Relaxed structures: Pt5GaBi

In Pt5GaBi, one Bi atom in 4 was replaced by Ag, Sn or Sb. All runs used one cell of 28 atoms, in which the atoms and the lattice relaxed.

Pt5GaBi (P4/mmm), relaxed in r2SCAN:
{"group": "P4/mmm", "cell": {"a": 3.969, "c": 7.758}, "sites": [["Bi", "1b", 0, 0, 0.5], ["Ga", "1c", 0.5, 0.5, 0], ["Pt", "1a", 0, 0, 0], ["Pt", "4i", 0, 0.5, 0.2437]]}

Pt5GaBi (P4/mmm), relaxed in PBEsol:
{"group": "P4/mmm", "cell": {"a": 3.938, "c": 7.769}, "sites": [["Bi", "1b", 0, 0, 0.5], ["Ga", "1c", 0.5, 0.5, 0], ["Pt", "1a", 0, 0, 0], ["Pt", "4i", 0, 0.5, 0.2434]]}

Pt5GaBi (P4/mmm), relaxed in HSE06:
{"group": "P4/mmm", "cell": {"a": 3.975, "c": 7.642}, "sites": [["Bi", "1b", 0, 0, 0.5], ["Ga", "1c", 0.5, 0.5, 0], ["Pt", "1a", 0, 0, 0], ["Pt", "4i", 0, 0.5, 0.2471]]}

Pt5GaBi (P4/mmm), relaxed in HISS:
{"group": "P4/mmm", "cell": {"a": 3.965, "c": 7.595}, "sites": [["Bi", "1b", 0, 0, 0.5], ["Ga", "1c", 0.5, 0.5, 0], ["Pt", "1a", 0, 0, 0], ["Pt", "4i", 0, 0.5, 0.248]]}

Ag substituting for Bi in Pt5GaBi (P4/mmm), 1 in 4, relaxed in r2SCAN:
{"group": "I4/mmm", "cell": {"a": 7.865, "c": 15.629}, "sites": [["Ag", "2a", 0, 0, 0], ["Bi", "2b", 0, 0, 0.5], ["Bi", "4c", 0, 0.5, 0], ["Ga", "8f", 0.25, 0.25, 0.25], ["Pt", "4d", 0, 0.5, 0.25], ["Pt", "4e", 0, 0, 0.2501], ["Pt", "16n", 0, 0.2464, 0.128], ["Pt", "16n", 0, 0.2506, 0.3715]]}

Ag substituting for Bi in Pt5GaBi (P4/mmm), 1 in 4, relaxed in PBEsol:
{"group": "I4/mmm", "cell": {"a": 7.813, "c": 15.597}, "sites": [["Ag", "2a", 0, 0, 0], ["Bi", "2b", 0, 0, 0.5], ["Bi", "4c", 0, 0.5, 0], ["Ga", "8f", 0.25, 0.25, 0.25], ["Pt", "4d", 0, 0.5, 0.25], ["Pt", "4e", 0, 0, 0.2497], ["Pt", "16n", 0, 0.2466, 0.1276], ["Pt", "16n", 0, 0.2505, 0.3712]]}

Ag substituting for Bi in Pt5GaBi (P4/mmm), 1 in 4, relaxed in HSE06:
{"group": "I4/mmm", "cell": {"a": 7.858, "c": 15.516}, "sites": [["Ag", "2a", 0, 0, 0], ["Bi", "2b", 0, 0, 0.5], ["Bi", "4c", 0, 0.5, 0], ["Ga", "8f", 0.25, 0.25, 0.25], ["Pt", "4d", 0, 0.5, 0.25], ["Pt", "4e", 0, 0, 0.2508], ["Pt", "16n", 0, 0.2468, 0.1277], ["Pt", "16n", 0, 0.2507, 0.3734]]}

Sn substituting for Bi in Pt5GaBi (P4/mmm), 1 in 4, relaxed in r2SCAN:
{"group": "I4/mmm", "cell": {"a": 7.922, "c": 15.424}, "sites": [["Bi", "2b", 0, 0, 0.5], ["Bi", "4c", 0, 0.5, 0], ["Ga", "8f", 0.25, 0.25, 0.25], ["Pt", "4d", 0, 0.5, 0.25], ["Pt", "4e", 0, 0, 0.2484], ["Pt", "16n", 0, 0.2478, 0.1252], ["Pt", "16n", 0, 0.2499, 0.3715], ["Sn", "2a", 0, 0, 0]]}

Sn substituting for Bi in Pt5GaBi (P4/mmm), 1 in 4, relaxed in PBEsol:
{"group": "I4/mmm", "cell": {"a": 7.868, "c": 15.416}, "sites": [["Bi", "2b", 0, 0, 0.5], ["Bi", "4c", 0, 0.5, 0], ["Ga", "8f", 0.25, 0.25, 0.25], ["Pt", "4d", 0, 0.5, 0.25], ["Pt", "4e", 0, 0, 0.2485], ["Pt", "16n", 0, 0.248, 0.1254], ["Pt", "16n", 0, 0.2499, 0.3714], ["Sn", "2a", 0, 0, 0]]}

Sn substituting for Bi in Pt5GaBi (P4/mmm), 1 in 4, relaxed in HSE06:
{"group": "I4/mmm", "cell": {"a": 7.917, "c": 15.297}, "sites": [["Bi", "2b", 0, 0, 0.5], ["Bi", "4c", 0, 0.5, 0], ["Ga", "8f", 0.25, 0.25, 0.25], ["Pt", "4d", 0, 0.5, 0.25], ["Pt", "4e", 0, 0, 0.2488], ["Pt", "16n", 0, 0.2479, 0.1243], ["Pt", "16n", 0, 0.25, 0.3731], ["Sn", "2a", 0, 0, 0]]}

Sb substituting for Bi in Pt5GaBi (P4/mmm), 1 in 4, relaxed in r2SCAN:
{"group": "I4/mmm", "cell": {"a": 7.94, "c": 15.351}, "sites": [["Bi", "2b", 0, 0, 0.5], ["Bi", "4c", 0, 0.5, 0], ["Ga", "8f", 0.25, 0.25, 0.25], ["Pt", "4d", 0, 0.5, 0.25], ["Pt", "4e", 0, 0, 0.248], ["Pt", "16n", 0, 0.2481, 0.1242], ["Pt", "16n", 0, 0.2499, 0.3713], ["Sb", "2a", 0, 0, 0]]}

Sb substituting for Bi in Pt5GaBi (P4/mmm), 1 in 4, relaxed in PBEsol:
{"group": "I4/mmm", "cell": {"a": 7.88, "c": 15.362}, "sites": [["Bi", "2b", 0, 0, 0.5], ["Bi", "4c", 0, 0.5, 0], ["Ga", "8f", 0.25, 0.25, 0.25], ["Pt", "4d", 0, 0.5, 0.25], ["Pt", "4e", 0, 0, 0.248], ["Pt", "16n", 0, 0.2483, 0.1243], ["Pt", "16n", 0, 0.2498, 0.3712], ["Sb", "2a", 0, 0, 0]]}

Sb substituting for Bi in Pt5GaBi (P4/mmm), 1 in 4, relaxed in HSE06:
{"group": "I4/mmm", "cell": {"a": 7.945, "c": 15.174}, "sites": [["Bi", "2b", 0, 0, 0.5], ["Bi", "4c", 0, 0.5, 0], ["Ga", "8f", 0.25, 0.25, 0.25], ["Pt", "4d", 0, 0.5, 0.25], ["Pt", "4e", 0, 0, 0.2484], ["Pt", "16n", 0, 0.248, 0.123], ["Pt", "16n", 0, 0.25, 0.3729], ["Sb", "2a", 0, 0, 0]]}

Sb substituting for Bi in Pt5GaBi (P4/mmm), 1 in 4, relaxed in HISS:
{"group": "I4/mmm", "cell": {"a": 7.923, "c": 15.082}, "sites": [["Bi", "2b", 0, 0, 0.5], ["Bi", "4c", 0, 0.5, 0], ["Ga", "8f", 0.25, 0.25, 0.25], ["Pt", "4d", 0, 0.5, 0.25], ["Pt", "4e", 0, 0, 0.2485], ["Pt", "16n", 0, 0.2479, 0.1227], ["Pt", "16n", 0, 0.25, 0.3735], ["Sb", "2a", 0, 0, 0]]}
